Relaxed surfaces of TaHf3Zr4C4N4 (I4/mmm)

Miller indices refer to the conventional cell with roughly a = 6.5 Å, c = 9.2 Å. A slab's termination, or an adsorbate's site, needn't be the most stable one. Unless it was free, the lattice is the bulk crystal's, which may come from another functional.

A (001) slab (12 C, 9 Hf, 12 N, 3 Ta and 12 Zr atoms), relaxed in r2SCAN with the first 16 atoms held:
48
Lattice="6.4842 0 0 0 6.4842 0 0 0 26.5218" pbc="T T F"
Hf 0 0 12.101
Hf 3.242 0 12.101
C 1.644 1.644 12.101
C 4.84 1.644 12.101
Hf 0 3.242 12.101
Ta 3.242 3.242 12.101
C 1.644 4.84 12.101
C 4.84 4.84 12.101
N 0 0 14.42
N 3.242 0 14.402
Zr 1.621 1.621 14.402
Zr 4.863 1.621 14.402
N 0 3.242 14.402
N 3.242 3.242 14.384
Zr 1.621 4.863 14.402
Zr 4.863 4.863 14.402
C 1.588 1.588 7.487
C 4.896 1.588 7.487
C 1.588 4.896 7.487
C 4.896 4.896 7.487
Hf 3.242 0 7.572
Hf 0 3.242 7.572
Hf 3.242 3.242 7.602
Ta 0 0 7.702
N 0 0 9.773
N 3.242 0 9.756
Zr 1.635 1.635 9.822
Zr 4.849 1.635 9.822
N 0 3.242 9.756
N 3.242 3.242 9.786
Zr 1.635 4.849 9.822
Zr 4.849 4.849 9.822
Ta 0 0 16.701
Hf 3.242 0 16.666
C 1.607 1.607 16.729
C 4.877 1.607 16.729
Hf 0 3.242 16.666
Hf 3.242 3.242 16.684
C 1.607 4.877 16.729
C 4.877 4.877 16.729
Zr 1.61 1.61 18.899
Zr 4.874 1.61 18.899
Zr 1.61 4.874 18.899
Zr 4.874 4.874 18.899
N 0 0 19.023
N 3.242 0 18.995
N 0 3.242 18.995
N 3.242 3.242 19

A (110) slab (12 C, 9 Hf, 12 N, 3 Ta and 12 Zr atoms), relaxed in r2SCAN with the first 16 atoms held:
48
Lattice="6.4958 0 0 -0.0233 6.4958 0 0 0 26.4945" pbc="T T F"
C 0 0 12.149
N 3.248 0 12.117
Hf 1.618 1.624 12.117
Zr 4.866 1.624 12.117
N -0.012 3.248 12.117
C 3.236 3.248 12.085
Zr 1.606 4.872 12.117
Hf 4.854 4.872 12.117
Ta 0 0 14.41
Zr 3.248 0 14.41
C 1.596 1.601 14.41
N 4.879 1.611 14.41
Zr -0.012 3.248 14.41
Hf 3.236 3.248 14.41
N 1.594 4.885 14.41
C 4.877 4.895 14.41
C 0 0 7.481
N 3.248 0 7.545
N -0.012 3.248 7.545
C 3.236 3.248 7.505
Hf 1.62 1.626 7.615
Zr 4.862 1.628 7.631
Zr 1.611 4.867 7.631
Hf 4.852 4.87 7.615
Zr 3.248 0 9.845
C 1.637 1.643 9.786
N 4.857 1.633 9.806
Zr -0.012 3.248 9.845
N 1.615 4.863 9.806
C 4.836 4.853 9.786
Hf 0 0 9.852
Ta 3.236 3.248 9.853
C 0 0 16.713
N 3.248 0 16.735
Hf 1.605 1.611 16.671
Zr 4.876 1.614 16.686
N -0.012 3.248 16.735
Zr 1.597 4.882 16.686
Hf 4.867 4.885 16.671
C 3.236 3.248 16.758
Ta 3.236 3.248 18.814
Hf 0 0 18.9
Zr 3.248 0 18.915
Zr -0.012 3.248 18.915
N 4.843 1.647 18.987
C 1.657 1.663 19.043
N 1.629 4.849 18.987
C 4.815 4.833 19.043
